Relaxed surfaces of FeSiB (Cmcm)

Miller indices refer to the conventional cell with roughly a = 3.0 Å, b = 12.4 Å, c = 3.0 Å. A slab's termination, or an adsorbate's site, needn't be the most stable one. Unless it was free, the lattice is the bulk crystal's, which may come from another functional.

A (151) slab (12 B, 12 Fe and 12 Si atoms, net moment 13.2 μB), relaxed in RPBE:
36
Lattice="4.3451 0 0 -1.0998 8.2575 0 0 0 24.7417" pbc="T T F"
Si 2.414 6.207 7.184
Si -0.059 5.047 8.067
Fe 0.569 7.283 8.315
B 0.665 0.903 8.401
B 2.775 7.886 8.423
Fe 2.799 1.427 8.943
Si 0.528 2.856 8.879
Fe 2.887 5.948 9.78
B 1.748 7.768 9.912
Si 2.659 3.607 10.019
B 0.608 6.439 10.142
Fe 0.581 0.115 10.539
Si 2.733 1.2 11.154
Fe 0.613 4.468 11.193
B -0.456 6.408 11.538
B 2.739 5.08 11.69
Si 0.549 2.162 11.796
Fe 1.617 7.076 12.08
Fe 2.761 3.09 12.661
Si -0.516 8.004 12.945
B 1.639 5.086 13.051
B 0.488 3.758 13.204
Fe -0.58 5.698 13.549
Si 2.744 0.708 13.588
Fe 0.551 1.793 14.203
B 3.77 3.727 14.6
Si 1.719 6.559 14.723
B 2.63 2.398 14.829
Fe 1.491 4.218 14.961
Fe 2.678 0.482 15.799
Si -0.496 7.31 15.863
B 0.467 1.005 16.341
B 1.603 2.28 16.319
Fe 3.809 2.883 16.427
Si 0.091 5.119 16.675
Si 1.964 3.959 17.557

A (151) slab with H added as an adsorbate (24 B, 24 Fe, 1 H and 24 Si atoms, net moment 26.8 μB), relaxed in RPBE with the first 36 atoms held:
73
Lattice="-8.6902 0 0 -3.2453 -8.2575 0 0 0 24.7417" pbc="T T F"
Si -5.177 -2.051 5.934
Si -0.831 -2.051 5.934
Si -7.649 -3.21 6.817
Si -3.304 -3.21 6.817
Fe -7.022 -0.974 7.065
Fe -2.677 -0.974 7.065
B -11.27 -7.354 7.151
B -6.925 -7.354 7.151
B -4.816 -0.372 7.173
B -0.47 -0.372 7.173
Si -7.062 -5.401 7.629
Si -2.717 -5.401 7.629
Fe -9.136 -6.831 7.693
Fe -4.791 -6.831 7.693
Fe -9.049 -2.31 8.53
Fe -4.704 -2.31 8.53
B -5.843 -0.489 8.662
B -1.498 -0.489 8.662
Si -9.277 -4.651 8.769
Si -4.932 -4.651 8.769
B -6.983 -1.819 8.892
B -2.638 -1.819 8.892
Fe -11.354 -8.142 9.289
Fe -7.009 -8.142 9.289
Si -9.203 -7.057 9.904
Si -4.857 -7.057 9.904
Fe -6.978 -3.789 9.943
Fe -2.633 -3.789 9.943
B -8.046 -1.85 10.288
B -3.701 -1.85 10.288
B -9.197 -3.177 10.44
B -4.852 -3.177 10.44
Si -7.042 -6.096 10.546
Si -2.697 -6.096 10.546
Fe -5.974 -1.182 10.83
Fe -1.629 -1.182 10.83
Fe -9.173 -5.164 11.411
Fe -4.828 -5.168 11.405
Si -8.115 -0.252 11.687
Si -3.767 -0.249 11.69
B -5.948 -3.183 11.797
B -1.609 -3.169 11.798
B -2.764 -4.491 11.949
B -7.101 -4.51 11.961
Si -4.853 -7.553 12.339
Si -9.206 -7.543 12.332
Fe -8.159 -2.562 12.296
Fe -3.847 -2.547 12.312
Fe -2.703 -6.462 12.948
Fe -7.086 -6.484 12.998
B -3.829 -4.518 13.341
B -8.163 -4.527 13.363
Si -5.924 -1.693 13.456
Si -1.473 -1.704 13.472
B -9.3 -5.853 13.577
B -4.948 -5.864 13.565
Fe -6.087 -4.035 13.707
Fe -1.758 -4.034 13.704
Si -3.7 -0.957 14.477
Fe -9.312 -7.77 14.553
Fe -4.875 -7.78 14.561
Si -8.09 -0.933 14.674
B -5.969 -5.971 15.036
B -10.368 -5.942 15.032
B -11.485 -7.23 15.099
B -7.076 -7.292 15.153
Fe -8.145 -5.356 15.214
Fe -3.79 -5.352 15.174
Si -7.494 -3.14 15.419
Si -3.185 -3.113 15.405
H -8.024 -7.183 16.03
Si -10.025 -4.281 16.297
Si -5.634 -4.299 16.305

A (151) slab (24 B, 24 Fe and 24 Si atoms, net moment 26.5 μB), relaxed in RPBE with the first 36 atoms held:
72
Lattice="-8.6902 0 0 -3.2453 -8.2575 0 0 0 24.7417" pbc="T T F"
Si -5.177 -2.051 5.934
Si -0.831 -2.051 5.934
Si -7.649 -3.21 6.817
Si -3.304 -3.21 6.817
Fe -7.022 -0.974 7.065
Fe -2.677 -0.974 7.065
B -11.27 -7.354 7.151
B -6.925 -7.354 7.151
B -4.816 -0.372 7.173
B -0.47 -0.372 7.173
Si -7.062 -5.401 7.629
Si -2.717 -5.401 7.629
Fe -9.136 -6.831 7.693
Fe -4.791 -6.831 7.693
Fe -9.049 -2.31 8.53
Fe -4.704 -2.31 8.53
B -5.843 -0.489 8.662
B -1.498 -0.489 8.662
Si -9.277 -4.651 8.769
Si -4.932 -4.651 8.769
B -6.983 -1.819 8.892
B -2.638 -1.819 8.892
Fe -11.354 -8.142 9.289
Fe -7.009 -8.142 9.289
Si -9.203 -7.057 9.904
Si -4.857 -7.057 9.904
Fe -6.978 -3.789 9.943
Fe -2.633 -3.789 9.943
B -8.046 -1.85 10.288
B -3.701 -1.85 10.288
B -9.197 -3.177 10.44
B -4.852 -3.177 10.44
Si -7.042 -6.096 10.546
Si -2.697 -6.096 10.546
Fe -5.974 -1.182 10.83
Fe -1.629 -1.182 10.83
Fe -9.175 -5.165 11.409
Fe -4.832 -5.166 11.41
Si -8.107 -0.252 11.694
Si -3.762 -0.251 11.695
B -5.952 -3.171 11.801
B -1.607 -3.171 11.801
B -7.102 -4.498 11.954
B -2.759 -4.498 11.955
Si -9.191 -7.547 12.337
Si -4.845 -7.544 12.338
Fe -8.174 -2.558 12.298
Fe -3.824 -2.558 12.299
Fe -7.04 -6.464 12.954
Fe -2.695 -6.463 12.952
B -8.167 -4.528 13.348
B -3.823 -4.528 13.352
Si -5.87 -1.696 13.472
Si -1.533 -1.694 13.47
B -9.307 -5.858 13.577
B -4.963 -5.857 13.581
Fe -6.101 -4.035 13.711
Fe -1.754 -4.036 13.71
Fe -9.258 -7.774 14.549
Fe -4.914 -7.775 14.549
Si -8.082 -0.952 14.61
Si -3.743 -0.944 14.617
B -11.47 -7.257 15.084
B -7.128 -7.249 15.094
B -10.335 -5.977 15.065
B -5.99 -5.976 15.073
Fe -8.131 -5.37 15.174
Fe -3.78 -5.375 15.178
Si -7.498 -3.141 15.435
Si -3.151 -3.14 15.426
Si -9.975 -4.305 16.311
Si -5.62 -4.298 16.309
